Relaxed crystal structures

Eu3Pd4As4 (Pmmm), relaxed in r2SCAN:
{"group": "Pmmm", "cell": {"a": 4.163, "b": 4.31, "c": 12.744}, "sites": [["Eu", "1a", 0, 0, 0], ["Eu", "2r", 0, 0.5, 0.2984], ["Pd", "1c", 0, 0, 0.5], ["Pd", "1h", 0.5, 0.5, 0.5], ["Pd", "2s", 0.5, 0, 0.1897], ["As", "2s", 0.5, 0, 0.3828], ["As", "2t", 0.5, 0.5, 0.1002]]}

Na4Pd7As6 (Im-3m), relaxed in r2SCAN:
{"group": "Im-3m", "cell": {"a": 8.382}, "sites": [["Na", "8c", 0.25, 0.25, 0.25], ["Pd", "2a", 0, 0, 0], ["Pd", "12d", 0.25, 0, 0.5], ["As", "12e", 0.3247, 0, 0]]}

Ca4Pd7As6 (Im-3m), relaxed in r2SCAN:
{"group": "Im-3m", "cell": {"a": 8.543}, "sites": [["Ca", "8c", 0.25, 0.25, 0.25], ["Pd", "2a", 0, 0, 0], ["Pd", "12d", 0.25, 0, 0.5], ["As", "12e", 0.3207, 0, 0]]}

Mg4Pd7As6 (Im-3m), relaxed in r2SCAN:
{"group": "Im-3m", "cell": {"a": 8.29}, "sites": [["Mg", "8c", 0.25, 0.25, 0.25], ["Pd", "2a", 0, 0, 0], ["Pd", "12d", 0.25, 0, 0.5], ["As", "12e", 0.3121, 0, 0]]}

Pd7Cd4As6 (Im-3m), relaxed in r2SCAN:
{"group": "Im-3m", "cell": {"a": 8.404}, "sites": [["Cd", "8c", 0.25, 0.25, 0.25], ["Pd", "2a", 0, 0, 0], ["Pd", "12d", 0.25, 0, 0.5], ["As", "12e", 0.315, 0, 0]]}

Mg4Pd7As6 (Im-3m), relaxed in PBE:
{"group": "Im-3m", "cell": {"a": 8.359}, "sites": [["Mg", "8c", 0.25, 0.25, 0.25], ["Pd", "2a", 0, 0, 0], ["Pd", "12d", 0.25, 0, 0.5], ["As", "12e", 0.3125, 0, 0]]}
